Relaxed structures from a DFT study of one added water molecule (whole or as two hydroxyls) in amorphous In-Ga oxide (In:Ga = 3:1)

They can include metastable forms and reference structures, such as a clean host or a free molecule. Learned potentials proposed many of the starting structures, and made any amorphous part.

A periodic cell (Ga18H2In54O109), relaxed in r2SCAN:
183
Lattice="13.3473 0 0 0 13.3473 0 0 0 13.3473" pbc="T T T"
In 10.188 4.412 0.005
In 8.471 12.182 0.158
O 10.254 0.191 0.307
O 3.644 4.833 0.293
In 7.981 6.976 0.28
Ga 5.519 5.148 0.514
O 7.28 0.598 0.594
O 4.316 0.607 0.791
O 1.862 1.599 0.825
In 3.765 2.677 0.816
In 0.261 10.944 0.824
O 5.808 3.37 0.911
In 10.388 9.745 0.904
In 1.897 5.808 1.155
O 6.95 11.095 1.201
O 9.449 5.957 1.317
O 13.337 6.822 1.308
In 3.096 9.068 1.276
In 0.086 2.546 1.527
O 11.581 3.898 1.462
O 6.322 6.448 1.542
In 2.557 13.094 1.637
O 8.883 8.561 1.737
O 9.563 11.518 1.841
In 7.43 2.353 1.907
O 5.086 9.273 2.034
O 3.254 11.129 1.972
O 11.979 10.065 2.135
O 1.266 9.44 2.156
Ga 10.422 13.326 2.208
O 3.125 7.129 2.274
O 11.841 1.335 2.417
O 1.03 4.399 2.465
O 0.74 12.254 2.467
O 9.097 1.166 2.795
In 12.46 5.343 2.84
Ga 9.562 7.114 2.761
O 3.633 3.002 2.932
In 13.023 8.306 2.861
In 8.011 10.309 2.891
O 8.439 3.809 3.106
In 5.033 11.266 3.063
O 11.314 7.14 3.227
In 5.559 7.508 3.152
In 10.366 2.783 3.276
O 1.014 1.852 3.406
O 3.903 13.246 3.481
O 6.309 1.629 3.594
Ga 4.499 1.643 3.743
O 11.325 12.508 3.695
In 1.723 10.795 3.816
In 13.133 0.306 3.877
O 6.831 11.769 3.887
O 6.879 8.926 3.981
Ga 11.434 10.719 3.95
Ga 7.646 5.138 4.1
O 11.775 3.943 4.226
O 5.858 5.584 4.151
O 0.389 6.645 4.247
O 8.504 6.774 4.173
In 2.448 7.042 4.25
O 9.701 10.028 4.221
In 1.992 3.436 4.264
O 13.058 9.943 4.43
H 11.495 7.779 4.811
O 3.746 10.861 4.777
In 7.098 0.214 4.913
O 4.323 7.695 4.964
O 1.968 8.964 5.101
O 1.438 12.531 5.1
O 2.789 5.205 5.216
O 3.765 1.722 5.516
O 10.068 2.197 5.564
In 3.511 12.856 5.638
O 11.663 8.181 5.692
O 12.457 0.845 5.831
O 8.065 4.678 5.828
In 7.499 8.197 5.777
Ga 3.876 9.329 5.825
Ga 9.312 10.953 5.769
O 8.755 12.698 5.821
In 4.824 5.658 5.984
Ga 0.278 9.04 6.046
O 0.709 3.557 6.096
Ga 8.542 2.991 6.189
In 11.966 3.103 6.17
O 11.037 11.29 6.25
In 0.368 5.703 6.271
O 5.524 12.884 6.305
O 7.158 1.784 6.429
In 10.604 0.168 6.528
O 5.702 9.526 6.526
O 11.679 5.406 6.703
O 8.266 10.012 6.929
In 0.442 12.647 6.91
O 6.429 6.819 6.976
Ga 10.932 7.047 6.971
O 9.086 7.35 7.115
In 4.967 2.108 7.159
O 0.523 7.604 7.213
O 0.305 10.483 7.214
O 5.337 4.135 7.379
In 6.466 11.316 7.418
O 3.328 9.279 7.615
In 8.108 5.564 7.79
O 3.903 6.464 7.83
O 2.648 12.348 7.758
O 0.959 1.051 8.027
O 8.703 3.454 7.998
In 11.794 10.603 8.149
O 1.004 5.17 8.233
In 5.189 8.268 8.209
O 12.085 12.704 8.189
O 9.692 0.789 8.347
O 11.927 2.717 8.304
In 1.295 3.139 8.283
O 11.257 8.402 8.286
In 7.761 1.51 8.568
O 3.208 2.183 8.631
In 9.003 8.911 8.687
Ga 3.239 10.783 8.662
Ga 2.36 6.237 8.809
O 5.759 1.331 8.912
O 7.452 12.517 8.935
O 5.03 11.131 8.973
Ga 2.429 0.39 9.067
In 5.055 5.155 9.228
O 9.996 5.549 9.165
In 13.122 7.943 9.206
O 7.002 8.826 9.224
In 12.633 0.96 9.438
In 10.347 3.491 9.429
O 10.074 10.693 9.443
O 7.088 5.83 9.639
In 9.489 12.646 9.8
O 1.664 7.542 9.856
O 3.073 4.923 9.953
O 12.762 9.938 10.078
O 4.657 7.569 10.209
O 0.542 2.581 10.346
O 2.513 10.326 10.27
In 5.713 12.63 10.257
O 8.526 2.666 10.428
O 0.952 13.129 10.38
O 3.627 0.152 10.473
In 4.517 2.129 10.502
O 9.563 8.191 10.584
O 5.617 3.836 10.726
Ga 10.378 6.534 10.667
O 11.137 0.339 10.77
O 12.22 6.898 10.861
In 6.648 7.583 10.857
In 2.911 8.434 11.235
In 10.968 9.711 11.196
In 0.862 11.154 11.245
In 7.566 4.42 11.268
O 11.187 3.733 11.484
O 8.433 12.92 11.544
O 6.045 1.043 11.596
Ga 12.882 3.15 11.794
In 2.386 4.607 11.822
O 3.09 2.564 12.009
O 9.242 5.76 11.962
In 1.689 0.892 12.107
In 8.155 1.514 12.146
O 5.666 11.761 12.23
H 8.569 9.705 12.342
O 6.51 5.874 12.402
Ga 11.667 0.041 12.503
O 1.898 6.686 12.5
O 7.279 8.644 12.523
O 9.3 10.379 12.484
In 13.277 7.576 12.63
O 1.038 9.447 12.648
O 12.257 11.584 12.568
O 12.9 1.466 12.753
O 4.07 8.928 12.831
O 0.645 4.116 12.908
O 11.484 8.638 12.911
O 1.617 12.291 13.045
Ga 5.669 0.036 13.132
O 8.436 3.246 13.259
In 5.799 9.933 13.321

A periodic cell (Ga18H2In54O109), relaxed in HSE06:
183
Lattice="13.3473 0 0 0 13.3473 0 0 0 13.3473" pbc="T T T"
In 10.169 4.399 0.004
In 8.506 12.188 0.164
O 10.305 0.157 0.309
O 3.633 4.811 0.311
In 7.951 6.961 0.275
Ga 5.511 5.132 0.525
O 7.281 0.584 0.597
O 4.315 0.603 0.789
In 3.762 2.665 0.846
In 0.293 10.948 0.813
O 1.862 1.595 0.866
O 5.798 3.361 0.945
In 10.378 9.725 0.876
In 1.883 5.825 1.143
O 7.021 11.04 1.146
O 9.419 5.951 1.299
O 13.33 6.831 1.296
In 3.121 9.066 1.322
In 0.086 2.558 1.537
O 11.577 3.917 1.456
O 6.284 6.467 1.527
In 2.579 13.075 1.642
O 8.895 8.551 1.731
O 9.592 11.499 1.833
In 7.43 2.337 1.923
O 3.259 11.117 2.008
O 5.105 9.275 2.063
O 1.268 9.45 2.144
O 11.989 10.044 2.078
Ga 10.455 13.343 2.194
O 3.084 7.133 2.277
O 11.859 1.357 2.422
O 1.022 4.417 2.448
O 0.757 12.257 2.468
Ga 9.566 7.101 2.744
O 9.131 1.189 2.751
In 12.454 5.344 2.843
In 13.035 8.299 2.843
In 8.022 10.309 2.876
O 3.627 2.972 2.963
O 8.428 3.795 3.121
In 5.012 11.244 3.112
O 11.322 7.141 3.2
In 5.601 7.516 3.173
In 10.363 2.792 3.279
O 0.975 1.903 3.438
O 3.895 13.232 3.496
O 6.311 1.593 3.602
O 11.363 12.507 3.656
Ga 4.502 1.62 3.769
Ga 11.432 10.717 3.83
In 1.701 10.795 3.824
O 6.825 11.776 3.821
In 13.148 0.317 3.878
O 6.921 8.922 3.996
Ga 7.666 5.135 4.123
In 1.976 3.48 4.243
O 11.747 3.961 4.231
O 5.884 5.61 4.166
O 8.524 6.763 4.164
O 9.719 10.063 4.209
O 0.388 6.633 4.253
In 2.438 7.044 4.251
O 13.032 9.942 4.395
H 11.492 7.784 4.792
O 3.723 10.846 4.797
In 7.069 0.178 4.933
O 4.31 7.7 4.954
O 1.94 8.96 5.092
O 1.437 12.531 5.106
O 2.814 5.21 5.19
O 3.809 1.659 5.552
O 10.064 2.206 5.579
O 11.657 8.185 5.669
In 3.514 12.833 5.658
O 12.443 0.838 5.823
O 8.075 4.668 5.846
In 7.496 8.202 5.799
Ga 3.863 9.317 5.838
Ga 9.324 10.968 5.762
O 8.769 12.712 5.762
In 4.826 5.68 5.978
Ga 0.243 9.049 6.03
O 0.692 3.584 6.096
Ga 8.532 2.976 6.208
In 11.963 3.103 6.163
In 0.353 5.719 6.298
O 10.998 11.341 6.33
O 5.539 12.795 6.293
O 7.148 1.766 6.436
In 10.595 0.176 6.54
O 5.694 9.503 6.542
O 11.682 5.429 6.73
O 8.266 10.019 6.912
In 0.435 12.663 6.905
O 6.437 6.813 6.969
Ga 10.936 7.072 6.964
O 9.089 7.353 7.123
In 4.971 2.115 7.175
O 0.489 7.621 7.211
O 0.275 10.498 7.183
O 5.307 4.134 7.34
In 6.463 11.28 7.452
O 3.322 9.279 7.618
In 8.114 5.568 7.794
O 2.647 12.353 7.762
O 3.938 6.462 7.867
O 0.972 1.067 8.021
O 8.671 3.441 8.016
O 1.091 5.175 8.211
In 5.184 8.268 8.224
In 11.795 10.635 8.164
O 12.13 12.72 8.213
O 9.652 0.738 8.345
O 11.858 2.692 8.282
In 1.315 3.146 8.268
O 11.259 8.424 8.275
In 7.752 1.496 8.575
O 3.21 2.201 8.652
In 9.006 8.919 8.678
Ga 3.229 10.784 8.661
O 5.762 1.338 8.906
Ga 2.395 6.26 8.859
O 5.021 11.102 8.983
O 7.428 12.489 8.974
Ga 2.43 0.4 9.072
In 5.062 5.088 9.197
O 9.962 5.524 9.18
In 13.126 7.97 9.2
O 7.015 8.797 9.21
In 12.645 0.986 9.433
In 10.327 3.482 9.435
O 10.068 10.695 9.451
O 7.049 5.829 9.63
In 9.481 12.637 9.824
O 1.659 7.568 9.868
O 3.118 4.973 10.011
O 12.751 9.951 10.07
O 4.634 7.687 10.233
O 0.499 2.637 10.291
O 2.478 10.355 10.261
In 5.692 12.597 10.268
O 3.664 0.133 10.436
O 8.519 2.668 10.441
O 0.979 13.177 10.408
In 4.521 2.099 10.519
O 9.568 8.174 10.555
O 5.638 3.794 10.694
Ga 10.374 6.519 10.663
O 11.155 0.334 10.754
O 12.212 6.922 10.847
In 6.613 7.58 10.847
In 7.565 4.429 11.247
In 10.962 9.662 11.161
In 0.843 11.183 11.243
In 2.887 8.493 11.256
O 11.182 3.741 11.488
O 6.041 1.017 11.601
O 8.465 12.943 11.57
Ga 12.882 3.167 11.775
In 2.4 4.595 11.843
O 3.084 2.538 12.016
O 9.233 5.745 11.954
In 8.113 1.523 12.145
In 1.681 0.891 12.159
O 5.654 11.749 12.239
H 8.586 9.719 12.32
O 6.499 5.842 12.404
Ga 11.694 0.049 12.482
O 1.884 6.679 12.506
O 7.26 8.613 12.51
O 9.319 10.376 12.458
In 13.28 7.586 12.619
O 1.028 9.453 12.613
O 12.337 11.621 12.558
O 12.92 1.481 12.73
O 0.657 4.106 12.89
O 11.492 8.649 12.887
O 4.043 8.972 12.862
Ga 5.673 0.018 13.143
O 1.66 12.293 13.061
O 8.434 3.227 13.269
In 5.804 9.922 13.317

A periodic cell (Ga18H2In54O109), relaxed in r2SCAN:
183
Lattice="13.3473 0 0 0 13.3473 0 0 0 13.3473" pbc="T T T"
In 8.498 12.161 0.147
O 10.257 0.209 0.347
O 3.649 4.86 0.302
In 7.951 7.047 0.274
Ga 5.537 5.158 0.525
O 7.314 0.606 0.609
O 4.349 0.646 0.839
In 3.769 2.708 0.843
O 1.876 1.626 0.852
O 5.808 3.383 0.938
In 10.389 9.804 0.891
In 0.297 10.965 0.874
In 1.902 5.832 1.155
O 9.447 6.006 1.225
O 0.003 6.849 1.345
In 3.074 9.108 1.265
O 6.911 11.144 1.258
O 11.559 3.89 1.434
In 0.08 2.535 1.534
O 6.344 6.441 1.575
In 2.585 13.13 1.66
O 8.893 8.6 1.765
In 7.439 2.352 1.912
O 5.066 9.29 2.031
O 3.252 11.155 2.024
O 9.534 11.56 1.952
O 1.254 9.452 2.233
O 11.968 10.068 2.196
O 3.118 7.163 2.267
Ga 10.398 13.323 2.254
O 11.842 1.324 2.439
O 1.041 4.406 2.459
O 0.754 12.272 2.508
Ga 9.527 7.098 2.716
O 9.099 1.189 2.844
In 12.468 5.325 2.79
In 12.98 8.305 2.932
In 8.032 10.322 2.923
O 3.637 3.038 2.964
O 8.45 3.852 3.043
In 5.089 11.296 3.043
In 5.544 7.532 3.143
O 11.28 7.06 3.212
In 10.372 2.804 3.262
O 1.021 1.857 3.421
O 3.921 13.291 3.509
O 6.331 1.666 3.628
Ga 4.521 1.689 3.771
In 1.8 10.847 3.806
O 11.336 12.508 3.758
In 13.135 0.319 3.901
Ga 7.587 5.141 4.035
O 6.861 8.949 3.992
Ga 11.438 10.721 3.978
O 6.863 11.775 3.95
O 8.462 6.77 4.132
O 11.825 3.919 4.192
O 5.803 5.6 4.151
In 2.431 7.097 4.232
In 1.979 3.46 4.268
O 0.379 6.672 4.263
O 9.731 9.968 4.329
O 12.938 9.784 4.59
H 11.158 7.279 4.755
O 3.809 10.921 4.78
In 7.107 0.239 4.947
O 4.301 7.741 4.95
O 2.03 9.059 5.098
O 1.453 12.523 5.135
O 2.757 5.256 5.208
H 10.527 8.52 5.432
O 3.814 1.774 5.557
O 10.094 2.215 5.584
O 11.1 7.761 5.636
In 3.546 12.9 5.664
O 7.988 4.636 5.753
In 7.466 8.222 5.791
Ga 3.933 9.391 5.814
Ga 9.307 11.002 5.816
O 8.788 12.745 5.848
O 12.481 0.865 5.857
In 4.743 5.697 5.977
O 0.736 3.589 6.109
Ga 8.574 3.002 6.194
In 11.994 3.115 6.17
In 0.331 5.744 6.248
Ga 0.505 9.203 6.162
O 11.039 11.284 6.315
O 5.549 12.906 6.336
O 7.178 1.813 6.469
In 10.63 0.196 6.583
O 11.672 5.306 6.647
O 5.705 9.561 6.553
O 6.287 6.888 6.925
O 8.262 10.005 6.925
In 0.464 12.725 6.949
In 4.994 2.214 7.201
O 8.912 7.243 7.236
O 0.393 7.679 7.16
O 0.364 10.584 7.342
O 5.45 4.257 7.45
Ga 10.726 6.705 7.354
In 6.454 11.337 7.461
O 3.301 9.353 7.596
In 7.744 5.485 7.676
O 3.817 6.493 7.829
O 2.668 12.419 7.774
O 8.709 3.547 7.995
O 0.965 1.112 8.068
O 0.914 5.243 8.228
In 5.12 8.309 8.228
O 11.198 8.367 8.24
In 11.79 10.644 8.208
O 12.091 12.749 8.215
O 11.928 2.721 8.318
In 1.278 3.207 8.318
O 9.7 0.812 8.394
In 7.777 1.531 8.593
O 3.219 2.263 8.637
In 8.954 8.906 8.691
Ga 3.216 10.842 8.686
Ga 2.283 6.276 8.82
O 5.774 1.405 8.939
O 7.441 12.547 8.941
O 5.01 11.164 9.012
Ga 2.442 0.457 9.084
O 10.285 5.671 9.05
In 13.057 7.988 9.219
O 6.937 8.87 9.212
In 4.968 5.269 9.323
In 10.361 3.561 9.408
O 10.023 10.696 9.409
In 12.631 0.994 9.488
O 7.074 5.854 9.642
O 1.632 7.633 9.818
In 9.484 12.647 9.845
O 2.97 4.934 9.943
O 12.68 9.956 10.129
O 4.64 7.511 10.213
O 2.472 10.355 10.278
In 5.728 12.665 10.292
O 0.548 2.632 10.36
O 8.526 2.712 10.418
O 0.96 13.164 10.407
O 3.637 0.199 10.48
In 4.519 2.169 10.529
O 9.505 8.169 10.579
Ga 10.414 6.566 10.667
O 11.148 0.316 10.814
O 5.548 3.913 10.772
In 6.666 7.623 10.849
O 12.246 6.915 10.882
In 10.838 9.726 11.239
In 7.534 4.43 11.268
In 2.878 8.458 11.254
In 0.837 11.186 11.287
O 11.192 3.733 11.459
O 8.364 12.968 11.526
O 6.036 1.099 11.63
Ga 12.886 3.176 11.812
In 2.37 4.614 11.843
O 9.26 5.708 11.855
O 3.083 2.586 12.034
In 1.712 0.893 12.141
In 8.167 1.541 12.153
O 5.654 11.805 12.255
O 6.525 5.877 12.421
O 1.89 6.712 12.491
O 7.184 8.628 12.543
Ga 11.677 0.057 12.557
O 9.542 10.625 12.557
O 12.407 11.672 12.632
In 13.268 7.613 12.66
O 1.07 9.468 12.703
O 12.911 1.501 12.778
O 4.053 8.992 12.821
O 0.631 4.155 12.933
O 11.481 8.624 12.929
O 1.712 12.313 13.09
Ga 5.693 0.072 13.165
O 8.425 3.266 13.257
In 10.175 4.424 13.313
In 5.813 9.97 13.323

A periodic cell (Ga18H2In54O109), relaxed in HSE06:
183
Lattice="13.3473 0 0 0 13.3473 0 0 0 13.3473" pbc="T T T"
In 8.539 12.167 0.152
O 3.637 4.837 0.317
In 7.912 7.036 0.284
O 10.304 0.179 0.356
Ga 5.527 5.14 0.536
O 7.316 0.601 0.611
O 4.351 0.642 0.841
O 1.875 1.62 0.885
In 3.765 2.694 0.871
In 10.385 9.783 0.871
In 0.324 10.967 0.866
O 5.796 3.373 0.972
In 1.891 5.849 1.145
O 9.421 6.004 1.196
O 6.982 11.099 1.205
O 0 6.855 1.334
In 3.105 9.102 1.312
O 11.553 3.904 1.417
In 0.075 2.537 1.541
O 6.297 6.46 1.563
In 2.606 13.112 1.662
O 8.903 8.593 1.759
In 7.432 2.329 1.932
O 9.564 11.544 1.955
O 5.091 9.293 2.064
O 3.265 11.143 2.054
O 1.262 9.462 2.226
O 11.981 10.044 2.151
Ga 10.426 13.327 2.249
O 3.082 7.165 2.27
O 11.856 1.34 2.445
O 1.028 4.42 2.439
O 0.775 12.272 2.508
Ga 9.535 7.083 2.693
O 9.128 1.203 2.807
In 12.458 5.324 2.779
In 12.995 8.297 2.918
In 8.043 10.325 2.908
O 3.628 3.007 2.993
O 8.434 3.832 3.053
In 5.071 11.276 3.092
O 11.289 7.058 3.186
In 5.592 7.54 3.174
In 10.368 2.809 3.255
O 0.984 1.9 3.443
O 3.91 13.276 3.525
O 6.328 1.627 3.64
O 11.379 12.499 3.723
Ga 4.519 1.665 3.798
In 1.793 10.85 3.812
In 13.148 0.328 3.899
Ga 11.434 10.711 3.892
O 6.859 11.785 3.891
O 6.906 8.949 4.014
Ga 7.601 5.133 4.052
O 8.47 6.753 4.101
In 1.958 3.499 4.244
O 11.788 3.943 4.186
O 5.823 5.62 4.166
In 2.43 7.098 4.235
O 0.387 6.667 4.266
O 9.748 9.989 4.33
O 12.912 9.774 4.566
H 11.148 7.278 4.743
O 3.794 10.908 4.803
O 4.295 7.748 4.945
In 7.082 0.208 4.972
O 2.011 9.059 5.093
O 1.457 12.522 5.141
O 2.781 5.258 5.185
H 10.526 8.53 5.392
O 3.856 1.714 5.594
O 10.089 2.228 5.599
O 11.073 7.761 5.612
In 3.551 12.879 5.686
O 12.468 0.86 5.845
O 7.989 4.631 5.771
In 7.451 8.246 5.828
Ga 3.921 9.38 5.83
Ga 9.318 11.015 5.815
O 8.804 12.757 5.791
In 4.747 5.71 5.975
O 0.716 3.612 6.094
Ga 0.476 9.208 6.145
Ga 8.562 2.994 6.214
In 11.982 3.127 6.159
In 0.32 5.76 6.261
O 5.564 12.824 6.33
O 11.01 11.33 6.375
O 7.172 1.801 6.481
In 10.624 0.206 6.591
O 5.697 9.543 6.574
O 11.678 5.324 6.661
O 6.293 6.882 6.926
O 8.26 10.023 6.927
In 0.457 12.738 6.939
In 4.992 2.229 7.221
O 8.911 7.259 7.24
O 0.372 7.692 7.157
O 0.335 10.595 7.313
O 5.413 4.259 7.426
Ga 10.728 6.725 7.353
In 6.451 11.309 7.501
O 3.301 9.35 7.603
In 7.762 5.504 7.678
O 2.668 12.417 7.782
O 3.839 6.493 7.855
O 8.688 3.553 8.01
O 0.973 1.119 8.059
O 0.987 5.238 8.198
In 5.113 8.303 8.244
O 11.201 8.377 8.234
In 11.789 10.679 8.222
O 12.122 12.769 8.226
O 11.864 2.701 8.293
In 1.292 3.205 8.294
O 9.657 0.762 8.386
In 7.769 1.529 8.603
O 3.213 2.274 8.654
In 8.962 8.918 8.694
Ga 3.209 10.839 8.69
O 5.777 1.425 8.936
Ga 2.304 6.293 8.854
O 10.275 5.673 9.043
O 5.002 11.13 9.029
O 7.411 12.528 8.985
Ga 2.44 0.462 9.089
In 13.061 8.019 9.215
O 6.949 8.841 9.204
In 4.97 5.229 9.302
In 10.35 3.574 9.408
O 10.021 10.705 9.416
In 12.637 1.015 9.479
O 7.042 5.852 9.633
O 1.627 7.65 9.828
In 9.475 12.643 9.866
O 2.998 4.976 9.989
O 12.673 9.974 10.118
O 4.622 7.572 10.231
O 0.506 2.67 10.307
O 2.452 10.366 10.277
In 5.701 12.637 10.305
O 3.673 0.184 10.442
O 8.518 2.713 10.419
O 0.988 13.202 10.429
In 4.521 2.148 10.542
O 9.525 8.173 10.562
O 5.56 3.886 10.747
Ga 10.42 6.567 10.657
O 11.168 0.308 10.798
In 6.636 7.615 10.842
O 12.249 6.936 10.866
In 10.842 9.712 11.226
In 7.533 4.434 11.252
In 2.864 8.487 11.276
In 0.836 11.206 11.285
O 11.189 3.735 11.454
O 6.03 1.077 11.635
O 8.4 12.991 11.554
Ga 12.886 3.188 11.791
O 9.262 5.69 11.825
In 2.385 4.603 11.861
O 3.075 2.56 12.039
In 8.123 1.552 12.148
In 1.697 0.893 12.184
O 5.641 11.798 12.263
O 6.521 5.846 12.43
Ga 11.695 0.06 12.538
O 1.884 6.714 12.5
O 7.154 8.596 12.535
O 9.587 10.643 12.546
In 13.27 7.622 12.65
O 12.464 11.7 12.629
O 1.05 9.477 12.673
O 12.927 1.513 12.76
O 0.641 4.15 12.906
O 11.483 8.622 12.91
O 4.03 9.03 12.851
O 1.744 12.316 13.104
Ga 5.699 0.058 13.176
O 8.417 3.26 13.246
In 10.156 4.415 13.297
In 5.818 9.967 13.32
